Relaxed surfaces of Hf3NbH8 (Pm-3m)

Miller indices refer to the conventional cell with roughly a = 4.7 Å. A slab's termination, or an adsorbate's site, needn't be the most stable one. Unless it was free, the lattice is the bulk crystal's, which may come from another functional.

A (111) slab (32 H, 12 Hf and 4 Nb atoms), relaxed in r2SCAN:
48
Lattice="6.5982 0 0 3.2991 5.7142 0 0 0 24.5009" pbc="T T F"
H 0 0 7.299
H 4.994 2.883 7.309
H 8.202 2.883 7.309
H 6.598 5.662 7.309
Hf 1.671 0.964 8.132
Hf 4.928 0.964 8.132
Hf 3.299 3.785 8.132
Nb 6.598 3.809 8.148
H 3.299 1.905 8.828
H 6.598 1.943 8.794
H 4.982 4.743 8.794
H 8.215 4.743 8.794
H 1.683 0.971 10.144
H 4.916 0.971 10.144
H 3.299 3.771 10.144
H 6.598 3.809 10.094
Nb 3.299 1.905 10.868
Hf 6.598 1.9 10.885
Hf 4.944 4.764 10.885
Hf 8.252 4.764 10.885
H 0 0 11.613
H 3.299 0.04 11.559
H 1.684 2.837 11.559
H 4.914 2.837 11.559
H 3.299 1.905 12.888
H 6.598 1.865 12.942
H 4.914 4.782 12.942
H 8.283 4.782 12.942
Nb 0 0 13.633
Hf 3.299 0.005 13.616
Hf 1.654 2.855 13.616
Hf 4.944 2.855 13.616
H 1.617 0.933 14.357
H 4.982 0.933 14.357
H 3.299 3.848 14.357
H 6.598 3.809 14.407
H 0 0 15.673
H 4.982 2.876 15.707
H 8.215 2.876 15.707
H 6.598 5.676 15.707
Hf 1.629 0.94 16.369
Hf 4.97 0.94 16.369
Hf 3.299 3.834 16.369
Nb 6.598 3.809 16.353
H 3.299 1.905 17.202
H 6.598 1.957 17.192
H 4.994 4.736 17.192
H 8.202 4.736 17.192

A (221) slab (56 H, 21 Hf and 7 Nb atoms), relaxed in r2SCAN with the first 32 atoms held:
84
Lattice="6.5982 0 0 3.2991 9.8973 0 0 0 25.9146" pbc="T T F"
Hf 3.299 2.199 10.992
Nb 6.598 2.199 10.992
H 3.299 8.238 11.346
H 1.62 3.279 11.374
H 4.978 3.279 11.374
H 6.598 8.218 11.402
Hf 4.949 9.347 11.77
Hf 8.248 9.347 11.77
H 6.598 0.58 12.138
H 3.299 0.56 12.194
H 4.978 5.518 12.166
H 8.218 5.518 12.166
Hf 3.299 6.598 12.547
Nb 6.598 6.598 12.547
H 6.598 2.739 12.901
H 4.978 7.678 12.929
H 8.218 7.678 12.929
H 3.299 2.72 12.957
Hf 1.65 3.849 13.325
Hf 4.949 3.849 13.325
H 1.679 0.02 13.721
H 4.919 0.02 13.721
H 3.299 4.959 13.749
H 6.598 4.978 13.693
Nb 3.299 1.1 14.103
Hf 6.598 1.1 14.103
H 1.679 2.18 14.484
H 4.919 2.18 14.484
H 3.299 7.118 14.513
H 6.598 7.138 14.456
Hf 4.949 8.248 14.88
Hf 8.248 8.248 14.88
H 1.683 1.919 7.422
H 4.915 1.919 7.422
H 3.299 9.042 8.049
H 6.598 9.08 8.043
Nb 3.299 2.855 8.224
Hf 6.598 2.909 8.205
H 1.684 4.071 8.231
H 4.914 4.071 8.231
Hf 1.633 0.287 8.687
Hf 4.965 0.287 8.687
H 4.901 6.592 8.843
H 8.296 6.592 8.843
H 3.299 1.292 9.156
H 6.598 1.303 9.184
Nb 3.299 7.629 9.437
Hf 6.598 7.577 9.434
H 3.299 3.855 9.83
H 6.598 3.83 9.915
H 4.924 8.616 9.87
H 8.272 8.616 9.87
Hf 4.946 4.989 10.092
Hf 8.251 4.989 10.092
H 1.618 1.025 10.567
H 4.98 1.025 10.567
H 6.598 6.006 10.641
H 3.299 6.053 10.569
H 1.681 4.439 15.301
H 4.917 4.439 15.301
H 3.299 9.432 15.344
H 6.598 9.464 15.281
Nb 3.299 5.436 15.807
Hf 6.598 5.476 15.761
H 6.598 1.746 16.02
H 3.299 1.776 15.966
H 4.917 6.573 16.012
H 8.279 6.573 16.012
Hf 1.654 2.795 16.465
Hf 4.945 2.795 16.465
H 4.926 9.142 16.732
H 8.271 9.142 16.732
H 3.299 3.897 17.012
H 6.598 3.873 17.019
Nb 6.598 0.25 17.187
Hf 3.299 0.268 17.191
H 3.299 6.267 17.674
H 6.598 6.293 17.681
Hf 4.93 7.516 17.706
Hf 8.266 7.516 17.706
H 1.603 1.302 17.864
H 4.995 1.302 17.864
H 6.598 8.528 18.474
H 3.299 8.576 18.464
